Relaxed structures from a DFT study of an adlayer of C6H6 on Mo/N-terminated β-Mo2N(001)

They can include metastable forms and reference structures, such as a clean host or a free molecule. Learned potentials proposed many of the starting structures, and made any amorphous part.

A slab (C36H36Mo108N54), relaxed in rev-vdW-DF2 with the first 108 atoms held:
234
Lattice="12.7318 0 0 0 12.7318 0 0 0 30" pbc="T T F"
Mo 2.132 0 6
Mo 6.376 0 6
Mo 10.62 0 6
Mo 2.132 4.244 6
Mo 6.376 4.244 6
Mo 10.62 4.244 6
Mo 2.132 8.488 6
Mo 6.376 8.488 6
Mo 10.62 8.488 6
N 0.01 0 6.094
N 4.254 0 6.094
N 8.498 0 6.094
N 0.01 4.244 6.094
N 4.254 4.244 6.094
N 8.498 4.244 6.094
N 0.01 8.488 6.094
N 4.254 8.488 6.094
N 8.498 8.488 6.094
Mo 0.01 2.122 6.189
Mo 4.254 2.122 6.189
Mo 8.498 2.122 6.189
Mo 0.01 6.366 6.189
Mo 4.254 6.366 6.189
Mo 8.498 6.366 6.189
Mo 0.01 10.61 6.189
Mo 4.254 10.61 6.189
Mo 8.498 10.61 6.189
Mo 2.132 2.122 7.997
Mo 6.376 2.122 7.997
Mo 10.62 2.122 7.997
Mo 2.132 6.366 7.997
Mo 6.376 6.366 7.997
Mo 10.62 6.366 7.997
Mo 2.132 10.61 7.997
Mo 6.376 10.61 7.997
Mo 10.62 10.61 7.997
N 2.132 0 8.091
N 6.376 0 8.091
N 10.62 0 8.091
N 2.132 4.244 8.091
N 6.376 4.244 8.091
N 10.62 4.244 8.091
N 2.132 8.488 8.091
N 6.376 8.488 8.091
N 10.62 8.488 8.091
Mo 0.01 0 8.185
Mo 4.254 0 8.185
Mo 8.498 0 8.185
Mo 0.01 4.244 8.185
Mo 4.254 4.244 8.185
Mo 8.498 4.244 8.185
Mo 0.01 8.488 8.185
Mo 4.254 8.488 8.185
Mo 8.498 8.488 8.185
Mo 0.01 2.122 9.993
Mo 4.254 2.122 9.993
Mo 8.498 2.122 9.993
Mo 0.01 6.366 9.993
Mo 4.254 6.366 9.993
Mo 8.498 6.366 9.993
Mo 0.01 10.61 9.993
Mo 4.254 10.61 9.993
Mo 8.498 10.61 9.993
N 2.132 2.122 10.088
N 6.376 2.122 10.088
N 10.62 2.122 10.088
N 2.132 6.366 10.088
N 6.376 6.366 10.088
N 10.62 6.366 10.088
N 2.132 10.61 10.088
N 6.376 10.61 10.088
N 10.62 10.61 10.088
Mo 2.132 0 10.182
Mo 6.376 0 10.182
Mo 10.62 0 10.182
Mo 2.132 4.244 10.182
Mo 6.376 4.244 10.182
Mo 10.62 4.244 10.182
Mo 2.132 8.488 10.182
Mo 6.376 8.488 10.182
Mo 10.62 8.488 10.182
Mo 0.01 0 11.99
Mo 4.254 0 11.99
Mo 8.498 0 11.99
Mo 0.01 4.244 11.99
Mo 4.254 4.244 11.99
Mo 8.498 4.244 11.99
Mo 0.01 8.488 11.99
Mo 4.254 8.488 11.99
Mo 8.498 8.488 11.99
N 0.01 2.122 12.084
N 4.254 2.122 12.084
N 8.498 2.122 12.084
N 0.01 6.366 12.084
N 4.254 6.366 12.084
N 8.498 6.366 12.084
N 0.01 10.61 12.084
N 4.254 10.61 12.084
N 8.498 10.61 12.084
Mo 2.132 2.122 12.178
Mo 6.376 2.122 12.178
Mo 10.62 2.122 12.178
Mo 2.132 6.366 12.178
Mo 6.376 6.366 12.178
Mo 10.62 6.366 12.178
Mo 2.132 10.61 12.178
Mo 6.376 10.61 12.178
Mo 10.62 10.61 12.178
N 4.257 4.242 14.037
N 12.73 4.232 14.041
N 4.242 8.476 14.041
N 8.501 8.486 14.036
N 0.013 12.73 14.036
N 8.485 12.72 14.041
Mo 2.144 0.035 14.129
N 4.262 0.01 14.058
Mo 2.116 4.212 14.114
Mo 6.388 4.278 14.129
N 8.506 4.254 14.056
N 0.018 8.498 14.057
Mo 6.36 8.456 14.113
Mo 10.632 8.523 14.129
Mo 10.604 12.7 14.114
Mo 6.377 0.013 14.174
Mo 0.051 2.134 14.246
Mo 4.191 2.12 14.249
Mo 8.482 2.124 14.235
Mo 10.62 4.256 14.171
Mo 4.295 6.377 14.246
Mo 8.434 6.365 14.249
Mo 12.727 6.367 14.236
Mo 2.132 8.5 14.173
Mo 4.239 10.611 14.235
Mo 8.539 10.622 14.247
Mo 12.678 10.608 14.249
Mo 10.555 2.122 15.941
Mo 2.067 6.366 15.943
Mo 6.31 10.61 15.942
Mo 0.006 0.008 16.048
Mo 2.122 2.127 15.954
Mo 6.453 2.142 15.977
Mo 4.25 4.251 16.049
Mo 6.366 6.372 15.954
Mo 10.696 6.385 15.976
Mo 8.493 8.497 16.048
Mo 2.209 10.629 15.976
Mo 10.61 10.616 15.954
Mo 8.549 0.119 16.12
Mo 8.476 4.127 16.12
Mo 0.061 4.362 16.119
Mo 12.719 8.37 16.121
Mo 4.305 8.605 16.118
Mo 4.231 12.613 16.121
N 2.095 0.053 16.249
N 2.167 4.212 16.233
N 6.338 4.297 16.249
N 6.411 8.455 16.232
N 10.582 8.541 16.248
N 10.655 12.699 16.232
N 6.39 0.009 16.298
N 10.635 4.252 16.295
N 2.146 8.496 16.297
H 10.006 1.972 17.727
H 1.513 6.213 17.73
H 5.759 10.458 17.73
C 7.934 2.597 17.782
C 12.173 6.837 17.783
C 3.687 11.08 17.783
C 8.904 1.449 17.889
H 6.821 2.264 17.933
C 0.412 5.689 17.89
H 11.06 6.502 17.931
C 4.658 9.933 17.886
H 2.574 10.744 17.93
H 11.756 0.078 18.248
H 7.504 8.589 18.249
H 3.252 4.258 18.259
H 3.302 0.349 18.648
H 7.555 4.607 18.633
H 11.789 8.843 18.638
C 8.198 3.719 18.663
C 12.432 7.955 18.669
C 3.944 12.193 18.676
H 12.598 2.304 18.941
H 8.364 10.813 18.927
C 12.594 0.145 18.958
C 4.091 4.344 18.966
H 4.03 6.503 18.975
C 8.344 8.654 18.956
H 4.33 2.207 19.169
H 8.496 6.513 19.203
H 0.032 10.736 19.191
C 9.174 1.126 19.318
C 0.676 5.36 19.317
C 4.922 9.595 19.312
C 0.292 1.405 19.394
C 4.486 5.611 19.413
C 8.785 9.913 19.384
C 4.641 3.188 19.533
C 8.844 7.488 19.549
C 0.37 11.712 19.544
H 9.379 0.103 19.64
H 0.882 4.337 19.635
H 5.129 8.569 19.622
C 9.036 3.523 19.761
C 0.53 7.754 19.772
C 4.772 11.986 19.78
C 9.346 2.191 20.17
C 0.839 6.421 20.177
C 5.083 10.651 20.177
C 1.229 1.494 20.426
H 9.275 4.358 20.422
C 5.43 5.716 20.438
H 0.762 8.587 20.44
C 9.726 10.001 20.412
H 5.002 0.083 20.453
C 5.58 3.298 20.558
C 9.781 7.582 20.577
C 1.303 11.806 20.577
H 1.572 2.47 20.776
H 5.743 6.698 20.798
H 10.076 10.976 20.756
C 1.726 0.331 21.019
H 6.03 2.401 20.989
C 5.968 4.561 21.011
H 10.192 6.677 21.03
C 10.215 8.837 21.01
H 1.72 10.902 21.025
H 9.702 2.027 21.191
H 1.188 6.253 21.2
H 5.431 10.477 21.199
H 2.461 0.402 21.823
H 6.709 4.646 21.809
H 10.953 8.908 21.811

A slab (C36H36Mo108N54), relaxed in rev-vdW-DF2 with the first 108 atoms held:
234
Lattice="12.7318 0 0 0 12.7318 0 0 0 30" pbc="T T F"
Mo 2.132 0 6
Mo 6.376 0 6
Mo 10.62 0 6
Mo 2.132 4.244 6
Mo 6.376 4.244 6
Mo 10.62 4.244 6
Mo 2.132 8.488 6
Mo 6.376 8.488 6
Mo 10.62 8.488 6
N 0.01 0 6.094
N 4.254 0 6.094
N 8.498 0 6.094
N 0.01 4.244 6.094
N 4.254 4.244 6.094
N 8.498 4.244 6.094
N 0.01 8.488 6.094
N 4.254 8.488 6.094
N 8.498 8.488 6.094
Mo 0.01 2.122 6.189
Mo 4.254 2.122 6.189
Mo 8.498 2.122 6.189
Mo 0.01 6.366 6.189
Mo 4.254 6.366 6.189
Mo 8.498 6.366 6.189
Mo 0.01 10.61 6.189
Mo 4.254 10.61 6.189
Mo 8.498 10.61 6.189
Mo 2.132 2.122 7.997
Mo 6.376 2.122 7.997
Mo 10.62 2.122 7.997
Mo 2.132 6.366 7.997
Mo 6.376 6.366 7.997
Mo 10.62 6.366 7.997
Mo 2.132 10.61 7.997
Mo 6.376 10.61 7.997
Mo 10.62 10.61 7.997
N 2.132 0 8.091
N 6.376 0 8.091
N 10.62 0 8.091
N 2.132 4.244 8.091
N 6.376 4.244 8.091
N 10.62 4.244 8.091
N 2.132 8.488 8.091
N 6.376 8.488 8.091
N 10.62 8.488 8.091
Mo 0.01 0 8.185
Mo 4.254 0 8.185
Mo 8.498 0 8.185
Mo 0.01 4.244 8.185
Mo 4.254 4.244 8.185
Mo 8.498 4.244 8.185
Mo 0.01 8.488 8.185
Mo 4.254 8.488 8.185
Mo 8.498 8.488 8.185
Mo 0.01 2.122 9.993
Mo 4.254 2.122 9.993
Mo 8.498 2.122 9.993
Mo 0.01 6.366 9.993
Mo 4.254 6.366 9.993
Mo 8.498 6.366 9.993
Mo 0.01 10.61 9.993
Mo 4.254 10.61 9.993
Mo 8.498 10.61 9.993
N 2.132 2.122 10.088
N 6.376 2.122 10.088
N 10.62 2.122 10.088
N 2.132 6.366 10.088
N 6.376 6.366 10.088
N 10.62 6.366 10.088
N 2.132 10.61 10.088
N 6.376 10.61 10.088
N 10.62 10.61 10.088
Mo 2.132 0 10.182
Mo 6.376 0 10.182
Mo 10.62 0 10.182
Mo 2.132 4.244 10.182
Mo 6.376 4.244 10.182
Mo 10.62 4.244 10.182
Mo 2.132 8.488 10.182
Mo 6.376 8.488 10.182
Mo 10.62 8.488 10.182
Mo 0.01 0 11.99
Mo 4.254 0 11.99
Mo 8.498 0 11.99
Mo 0.01 4.244 11.99
Mo 4.254 4.244 11.99
Mo 8.498 4.244 11.99
Mo 0.01 8.488 11.99
Mo 4.254 8.488 11.99
Mo 8.498 8.488 11.99
N 0.01 2.122 12.084
N 4.254 2.122 12.084
N 8.498 2.122 12.084
N 0.01 6.366 12.084
N 4.254 6.366 12.084
N 8.498 6.366 12.084
N 0.01 10.61 12.084
N 4.254 10.61 12.084
N 8.498 10.61 12.084
Mo 2.132 2.122 12.178
Mo 6.376 2.122 12.178
Mo 10.62 2.122 12.178
Mo 2.132 6.366 12.178
Mo 6.376 6.366 12.178
Mo 10.62 6.366 12.178
Mo 2.132 10.61 12.178
Mo 6.376 10.61 12.178
Mo 10.62 10.61 12.178
N 0.008 0.006 14.047
N 4.251 0.02 14.035
N 0.018 4.227 14.049
N 8.488 4.248 14.044
N 4.255 4.252 14.042
N 0.003 8.501 14.05
N 4.249 8.467 14.037
Mo 6.368 8.456 14.045
N 8.51 8.489 14.024
Mo 2.131 0.081 14.14
Mo 2.13 4.229 14.145
Mo 10.627 4.215 14.097
Mo 2.145 8.487 14.129
Mo 6.367 12.693 14.102
N 8.501 12.709 14.053
Mo 4.205 2.129 14.229
Mo 8.528 2.106 14.221
Mo 6.368 4.297 14.153
Mo 8.46 6.347 14.199
Mo 0.06 6.37 14.226
Mo 10.625 8.56 14.183
Mo 4.267 10.617 14.215
Mo 8.525 10.601 14.236
Mo 12.712 10.611 14.238
Mo 10.616 12.701 14.169
Mo 12.719 2.118 14.255
Mo 4.278 6.352 14.265
Mo 6.456 2.09 15.862
Mo 10.697 6.352 15.93
Mo 2.209 10.641 15.901
Mo 6.306 10.584 15.93
Mo 10.535 2.116 15.962
Mo 2.073 6.399 15.966
Mo 8.55 8.433 16.047
Mo 8.393 0.107 16.11
Mo 2.164 2.159 16.068
Mo 8.491 4.109 16.099
Mo 4.244 4.192 16.137
Mo 12.703 4.397 16.113
Mo 6.484 6.394 16.072
Mo 0.057 8.349 16.094
N 6.412 8.468 16.105
Mo 4.277 8.621 16.081
Mo 10.645 10.613 16.087
Mo 4.126 12.632 16.103
Mo 12.643 12.654 16.13
N 2.007 0.042 16.224
N 10.603 4.222 16.175
N 2.108 4.286 16.233
H 8.581 6.289 16.199
N 2.164 8.546 16.237
N 6.261 12.683 16.199
N 10.516 0.011 16.263
N 6.364 4.226 16.274
N 10.664 8.481 16.301
H 6.757 2.045 17.667
H 11.091 6.336 17.74
H 2.735 10.732 17.718
C 7.852 1.539 17.8
H 9.939 2.297 17.838
C 12.197 5.827 17.835
H 1.576 6.517 17.824
C 4.797 10.113 17.759
C 8.825 2.697 17.893
C 0.471 6.956 17.858
H 7.785 8.836 17.938
H 5.909 10.464 17.889
C 3.823 11.264 17.874
H 0.088 9.969 18.097
H 4.199 1.232 18.163
C 3.637 2.175 18.161
C 7.048 6.74 18.2
C 12.151 10.825 18.171
C 2.236 2.167 18.437
H 5.482 3.286 18.44
C 4.398 3.37 18.357
C 10.764 10.597 18.45
C 0.026 12.086 18.463
H 1.757 1.21 18.624
C 7.765 7.907 18.571
H 5.146 8.083 18.608
H 10.428 9.566 18.587
H 1.113 12.125 18.554
C 4.568 9.012 18.686
C 3.752 4.555 18.761
C 11.957 0.393 18.968
C 1.664 3.345 19.019
H 6.402 4.857 19.046
H 4.349 5.44 18.991
C 10.023 11.661 19.036
H 6.882 12.671 19.014
C 7.453 0.873 19.07
C 0.559 7.718 19.119
H 12.417 1.343 19.243
C 8.84 3.373 19.21
H 11.392 4.259 19.207
C 2.388 4.503 19.166
C 11.879 5.237 19.166
C 6.87 5.818 19.248
H 1.204 8.603 19.158
C 10.604 0.163 19.28
H 9.329 4.345 19.302
H 8.992 11.478 19.348
C 3.59 11.612 19.311
H 0.642 3.299 19.394
H 1.934 5.377 19.633
H 3.403 12.638 19.636
H 10.024 0.956 19.748
C 3.799 9.232 19.819
C 8.267 8.138 19.855
H 8.811 9.06 20.073
C 3.491 10.575 20.203
C 7.663 1.492 20.262
C 8.281 2.794 20.311
C 12.084 5.954 20.302
C 12.697 7.26 20.259
H 3.604 8.41 20.511
C 7.297 6.064 20.558
C 8.013 7.218 20.871
H 7.339 1.019 21.192
H 0.032 7.846 21.18
H 3.211 10.771 21.242
H 8.311 3.323 21.267
H 7.083 5.327 21.335
H 11.799 5.536 21.271
H 8.36 7.404 21.889

A slab (C36H36Mo108N54), relaxed in rev-vdW-DF2 with the first 108 atoms held:
234
Lattice="12.7318 0 0 0 12.7318 0 0 0 30" pbc="T T F"
Mo 2.132 0 6
Mo 6.376 0 6
Mo 10.62 0 6
Mo 2.132 4.244 6
Mo 6.376 4.244 6
Mo 10.62 4.244 6
Mo 2.132 8.488 6
Mo 6.376 8.488 6
Mo 10.62 8.488 6
N 0.01 0 6.094
N 4.254 0 6.094
N 8.498 0 6.094
N 0.01 4.244 6.094
N 4.254 4.244 6.094
N 8.498 4.244 6.094
N 0.01 8.488 6.094
N 4.254 8.488 6.094
N 8.498 8.488 6.094
Mo 0.01 2.122 6.189
Mo 4.254 2.122 6.189
Mo 8.498 2.122 6.189
Mo 0.01 6.366 6.189
Mo 4.254 6.366 6.189
Mo 8.498 6.366 6.189
Mo 0.01 10.61 6.189
Mo 4.254 10.61 6.189
Mo 8.498 10.61 6.189
Mo 2.132 2.122 7.997
Mo 6.376 2.122 7.997
Mo 10.62 2.122 7.997
Mo 2.132 6.366 7.997
Mo 6.376 6.366 7.997
Mo 10.62 6.366 7.997
Mo 2.132 10.61 7.997
Mo 6.376 10.61 7.997
Mo 10.62 10.61 7.997
N 2.132 0 8.091
N 6.376 0 8.091
N 10.62 0 8.091
N 2.132 4.244 8.091
N 6.376 4.244 8.091
N 10.62 4.244 8.091
N 2.132 8.488 8.091
N 6.376 8.488 8.091
N 10.62 8.488 8.091
Mo 0.01 0 8.185
Mo 4.254 0 8.185
Mo 8.498 0 8.185
Mo 0.01 4.244 8.185
Mo 4.254 4.244 8.185
Mo 8.498 4.244 8.185
Mo 0.01 8.488 8.185
Mo 4.254 8.488 8.185
Mo 8.498 8.488 8.185
Mo 0.01 2.122 9.993
Mo 4.254 2.122 9.993
Mo 8.498 2.122 9.993
Mo 0.01 6.366 9.993
Mo 4.254 6.366 9.993
Mo 8.498 6.366 9.993
Mo 0.01 10.61 9.993
Mo 4.254 10.61 9.993
Mo 8.498 10.61 9.993
N 2.132 2.122 10.088
N 6.376 2.122 10.088
N 10.62 2.122 10.088
N 2.132 6.366 10.088
N 6.376 6.366 10.088
N 10.62 6.366 10.088
N 2.132 10.61 10.088
N 6.376 10.61 10.088
N 10.62 10.61 10.088
Mo 2.132 0 10.182
Mo 6.376 0 10.182
Mo 10.62 0 10.182
Mo 2.132 4.244 10.182
Mo 6.376 4.244 10.182
Mo 10.62 4.244 10.182
Mo 2.132 8.488 10.182
Mo 6.376 8.488 10.182
Mo 10.62 8.488 10.182
Mo 0.01 0 11.99
Mo 4.254 0 11.99
Mo 8.498 0 11.99
Mo 0.01 4.244 11.99
Mo 4.254 4.244 11.99
Mo 8.498 4.244 11.99
Mo 0.01 8.488 11.99
Mo 4.254 8.488 11.99
Mo 8.498 8.488 11.99
N 0.01 2.122 12.084
N 4.254 2.122 12.084
N 8.498 2.122 12.084
N 0.01 6.366 12.084
N 4.254 6.366 12.084
N 8.498 6.366 12.084
N 0.01 10.61 12.084
N 4.254 10.61 12.084
N 8.498 10.61 12.084
Mo 2.132 2.122 12.178
Mo 6.376 2.122 12.178
Mo 10.62 2.122 12.178
Mo 2.132 6.366 12.178
Mo 6.376 6.366 12.178
Mo 10.62 6.366 12.178
Mo 2.132 10.61 12.178
Mo 6.376 10.61 12.178
Mo 10.62 10.61 12.178
N 0.01 0.009 14.038
N 4.258 0.031 14.041
N 8.5 0.003 14.042
N 0.012 4.247 14.042
N 4.254 4.253 14.038
N 8.502 4.274 14.041
N 0.014 8.518 14.041
N 4.256 8.491 14.042
N 8.498 8.497 14.038
Mo 2.132 0.008 14.14
Mo 2.146 4.169 14.11
Mo 6.376 4.252 14.139
Mo 6.39 8.413 14.11
Mo 10.62 8.496 14.14
Mo 10.634 12.657 14.11
Mo 6.382 0.023 14.163
Mo 0.048 2.145 14.233
Mo 8.453 2.141 14.236
Mo 10.626 4.267 14.163
Mo 4.292 6.389 14.233
Mo 12.697 6.385 14.236
Mo 2.138 8.511 14.163
Mo 4.21 10.629 14.236
Mo 8.536 10.633 14.233
Mo 4.279 2.139 14.256
Mo 8.523 6.383 14.256
Mo 0.035 10.627 14.256
Mo 10.561 2.106 15.899
Mo 2.073 6.349 15.899
Mo 6.317 10.593 15.899
Mo 6.348 2.118 15.967
Mo 10.593 6.362 15.967
Mo 2.104 10.606 15.967
Mo 0.056 0.129 16.113
Mo 8.522 0.197 16.091
Mo 2.099 2.095 16.064
Mo 8.56 4.176 16.112
Mo 0.034 4.441 16.091
Mo 4.3 4.373 16.113
Mo 6.343 6.339 16.064
Mo 0.072 8.42 16.112
Mo 8.544 8.617 16.113
Mo 4.278 8.685 16.091
Mo 10.587 10.583 16.064
Mo 4.316 12.664 16.112
N 2.18 4.203 16.177
N 6.427 4.192 16.233
N 6.424 8.447 16.177
N 10.671 8.436 16.233
N 2.183 12.68 16.233
N 10.668 12.691 16.177
N 6.426 -0.001 16.301
N 10.67 4.244 16.301
N 2.182 8.487 16.301
C 9.079 1.549 17.844
H 10.257 1.726 17.785
C 0.592 5.793 17.844
H 1.769 5.971 17.785
C 4.836 10.037 17.844
H 6.014 10.214 17.785
H 12.503 2.572 17.923
H 4.015 6.816 17.923
H 8.26 11.06 17.923
C 8.574 2.977 18.006
C 0.086 7.221 18.006
C 4.33 11.465 18.006
C 0.483 1.755 18.063
C 4.726 5.999 18.063
C 8.971 10.242 18.063
H 7.496 2.953 18.285
H 11.739 7.197 18.285
H 3.252 11.442 18.285
C 1.844 2.079 18.43
C 6.088 6.323 18.43
C 10.332 10.567 18.43
C 12.656 0.508 18.508
H 2.129 3.128 18.479
C 4.168 4.753 18.508
H 6.374 7.372 18.479
C 8.412 8.996 18.508
H 10.617 11.616 18.48
H 11.571 0.424 18.551
H 3.083 4.669 18.551
H 7.327 8.912 18.551
H 5.324 0.48 19.036
H 9.567 4.724 19.036
H 1.079 8.968 19.036
C 9.368 3.648 19.087
C 0.879 7.892 19.087
C 5.124 12.136 19.087
C 9.048 0.854 19.187
C 2.554 1.166 19.235
C 0.56 5.098 19.187
C 6.798 5.409 19.235
C 4.805 9.342 19.187
C 11.042 9.654 19.236
C 4.942 3.878 19.284
H 0.242 4.058 19.287
C 9.186 8.122 19.285
H 4.487 8.302 19.288
C 0.699 12.366 19.284
H 8.729 12.546 19.288
H 3.542 1.435 19.6
H 7.786 5.679 19.599
H 12.029 9.924 19.602
H 4.477 2.983 19.693
C 6.246 4.206 19.658
H 8.722 7.226 19.692
C 10.49 8.45 19.659
H 0.235 11.47 19.692
C 2.003 12.694 19.658
C 9.829 2.936 20.151
C 1.341 7.18 20.151
C 5.585 11.424 20.151
C 9.442 1.549 20.285
H 6.819 3.544 20.307
C 0.954 5.793 20.285
H 11.063 7.788 20.308
C 5.199 10.037 20.285
H 2.576 12.032 20.308
H 10.407 3.423 20.941
H 1.919 7.667 20.941
H 6.164 11.911 20.94
H 9.463 1.073 21.27
H 0.976 5.317 21.27
H 5.221 9.561 21.27

A slab (C42H42Mo108N54), relaxed in rev-vdW-DF2 with the first 108 atoms held:
246
Lattice="12.7318 0 0 0 12.7318 0 0 0 30" pbc="T T F"
Mo 2.132 0 6
Mo 6.376 0 6
Mo 10.62 0 6
Mo 2.132 4.244 6
Mo 6.376 4.244 6
Mo 10.62 4.244 6
Mo 2.132 8.488 6
Mo 6.376 8.488 6
Mo 10.62 8.488 6
N 0.01 0 6.094
N 4.254 0 6.094
N 8.498 0 6.094
N 0.01 4.244 6.094
N 4.254 4.244 6.094
N 8.498 4.244 6.094
N 0.01 8.488 6.094
N 4.254 8.488 6.094
N 8.498 8.488 6.094
Mo 0.01 2.122 6.189
Mo 4.254 2.122 6.189
Mo 8.498 2.122 6.189
Mo 0.01 6.366 6.189
Mo 4.254 6.366 6.189
Mo 8.498 6.366 6.189
Mo 0.01 10.61 6.189
Mo 4.254 10.61 6.189
Mo 8.498 10.61 6.189
Mo 2.132 2.122 7.997
Mo 6.376 2.122 7.997
Mo 10.62 2.122 7.997
Mo 2.132 6.366 7.997
Mo 6.376 6.366 7.997
Mo 10.62 6.366 7.997
Mo 2.132 10.61 7.997
Mo 6.376 10.61 7.997
Mo 10.62 10.61 7.997
N 2.132 0 8.091
N 6.376 0 8.091
N 10.62 0 8.091
N 2.132 4.244 8.091
N 6.376 4.244 8.091
N 10.62 4.244 8.091
N 2.132 8.488 8.091
N 6.376 8.488 8.091
N 10.62 8.488 8.091
Mo 0.01 0 8.185
Mo 4.254 0 8.185
Mo 8.498 0 8.185
Mo 0.01 4.244 8.185
Mo 4.254 4.244 8.185
Mo 8.498 4.244 8.185
Mo 0.01 8.488 8.185
Mo 4.254 8.488 8.185
Mo 8.498 8.488 8.185
Mo 0.01 2.122 9.993
Mo 4.254 2.122 9.993
Mo 8.498 2.122 9.993
Mo 0.01 6.366 9.993
Mo 4.254 6.366 9.993
Mo 8.498 6.366 9.993
Mo 0.01 10.61 9.993
Mo 4.254 10.61 9.993
Mo 8.498 10.61 9.993
N 2.132 2.122 10.088
N 6.376 2.122 10.088
N 10.62 2.122 10.088
N 2.132 6.366 10.088
N 6.376 6.366 10.088
N 10.62 6.366 10.088
N 2.132 10.61 10.088
N 6.376 10.61 10.088
N 10.62 10.61 10.088
Mo 2.132 0 10.182
Mo 6.376 0 10.182
Mo 10.62 0 10.182
Mo 2.132 4.244 10.182
Mo 6.376 4.244 10.182
Mo 10.62 4.244 10.182
Mo 2.132 8.488 10.182
Mo 6.376 8.488 10.182
Mo 10.62 8.488 10.182
Mo 0.01 0 11.99
Mo 4.254 0 11.99
Mo 8.498 0 11.99
Mo 0.01 4.244 11.99
Mo 4.254 4.244 11.99
Mo 8.498 4.244 11.99
Mo 0.01 8.488 11.99
Mo 4.254 8.488 11.99
Mo 8.498 8.488 11.99
N 0.01 2.122 12.084
N 4.254 2.122 12.084
N 8.498 2.122 12.084
N 0.01 6.366 12.084
N 4.254 6.366 12.084
N 8.498 6.366 12.084
N 0.01 10.61 12.084
N 4.254 10.61 12.084
N 8.498 10.61 12.084
Mo 2.132 2.122 12.178
Mo 6.376 2.122 12.178
Mo 10.62 2.122 12.178
Mo 2.132 6.366 12.178
Mo 6.376 6.366 12.178
Mo 10.62 6.366 12.178
Mo 2.132 10.61 12.178
Mo 6.376 10.61 12.178
Mo 10.62 10.61 12.178
N 0.01 0.013 14.039
N 4.245 0.009 14.003
N 4.265 4.231 14.019
N 0.013 4.254 13.983
N 0.005 8.471 14.026
N 4.246 8.501 14.041
N 8.502 12.719 14.008
Mo 6.369 0.011 14.113
Mo 2.137 4.244 14.113
N 8.486 4.229 14.059
Mo 10.637 4.247 14.097
Mo 2.099 8.46 14.143
Mo 6.396 8.545 14.135
N 8.506 8.5 14.055
Mo 10.632 8.504 14.139
Mo 10.598 12.72 14.146
Mo 2.147 0.015 14.174
Mo 8.468 2.118 14.24
Mo 6.362 4.209 14.21
Mo 4.212 6.345 14.217
Mo 8.537 6.366 14.228
Mo 0.018 10.597 14.225
Mo 0.026 2.14 14.259
Mo 4.252 2.116 14.261
Mo 0.047 6.335 14.292
Mo 4.306 10.635 14.269
Mo 8.445 10.635 14.253
Mo 10.635 2.147 15.925
Mo 10.546 6.377 15.946
Mo 2.13 2.096 15.991
Mo 2.177 6.348 16.011
Mo 6.45 6.397 15.964
Mo 4.269 8.457 16.02
Mo 2.05 10.586 15.994
Mo 6.375 10.634 15.966
Mo 6.401 2.135 16.053
Mo 0.042 4.193 16.126
Mo 8.552 4.368 16.106
Mo 8.435 8.377 16.107
Mo 0.061 8.601 16.148
Mo 10.697 10.59 16.076
Mo 12.689 12.606 16.069
N 10.561 0.044 16.249
Mo 8.46 0.121 16.154
N 2.147 4.208 16.195
Mo 4.264 4.273 16.177
N 10.666 4.252 16.183
H 4.333 6.416 16.229
N 10.609 8.474 16.242
Mo 4.218 12.712 16.157
N 6.346 12.725 16.198
N 6.419 4.257 16.332
N 2.183 8.442 16.259
N 6.341 8.557 16.266
N 2.084 12.715 16.291
H 4.268 2.177 16.373
H 11.195 2.368 17.75
H 10.374 2.309 17.817
C 8.953 5.79 17.827
H 10.057 6.251 17.812
H 6.867 6.499 17.815
C 7.984 6.947 17.821
C 0.539 10.067 17.832
C 12.206 11.083 17.819
H 1.6 10.445 18.031
H 6.118 1.277 18.072
H 1.985 5.556 18.114
H 12.51 12.15 18.113
C 8.269 0.817 18.236
H 1.233 2.039 18.226
H 5.269 10.418 18.161
C 0.138 3.932 18.29
C 4.088 4.914 18.259
C 10.905 10.703 18.35
C 4.298 12.369 18.31
C 0.277 8.768 18.438
C 7.058 1.427 18.644
H 10.195 11.489 18.595
C 2.942 5.628 18.676
H 1.144 8.166 18.717
H 11.805 5.739 18.814
C 4.924 11.222 18.841
H 3.378 1.508 18.923
C 0.806 2.835 18.87
H 6.096 4.406 18.904
H 10.297 0.497 18.969
C 9.028 5.06 19.12
C 7.868 7.684 19.102
H 7.388 8.669 19.114
C 10.773 9.487 19.099
C 9.304 0.884 19.203
H 9.433 4.045 19.161
C 5.166 4.913 19.17
C 12.313 4.852 19.201
C 11.779 8.566 19.152
C 3.835 0.572 19.261
H 9.847 9.324 19.648
H 11.666 7.666 19.76
C 6.881 2.044 19.889
C 2.867 6.306 19.898
H 5.913 2.478 20.141
C 0.921 2.652 20.249
H 1.947 6.822 20.183
C 5.107 11.016 20.21
C 8.695 5.708 20.27
C 8.253 7.081 20.262
C 5.096 5.561 20.405
H 1.612 11.805 20.376
C 9.139 1.468 20.459
C 4.002 0.379 20.635
H 1.448 1.782 20.646
C 12.407 4.686 20.585
H 5.603 10.108 20.565
C 7.921 2.057 20.812
C 3.951 6.271 20.774
H 12.117 0.073 20.873
C 0.904 11.278 21.02
C 0.346 3.584 21.117
H 5.955 5.522 21.079
C 4.641 11.968 21.118
H 9.979 1.483 21.16
H 8.784 5.186 21.227
H 8.16 7.614 21.213
H 3.646 1.139 21.336
H 11.954 5.426 21.251
H 2.231 9.607 21.339
C 12.389 11.837 21.303
C 1.255 10.042 21.567
H 3.899 6.781 21.739
H 7.785 2.513 21.795
C 11.491 11.164 22.134
H 0.425 3.45 22.198
H 4.775 11.821 22.191
H 10.512 11.599 22.346
C 0.359 9.369 22.399
C 11.844 9.93 22.684
H 0.632 8.401 22.827
H 11.143 9.402 23.334
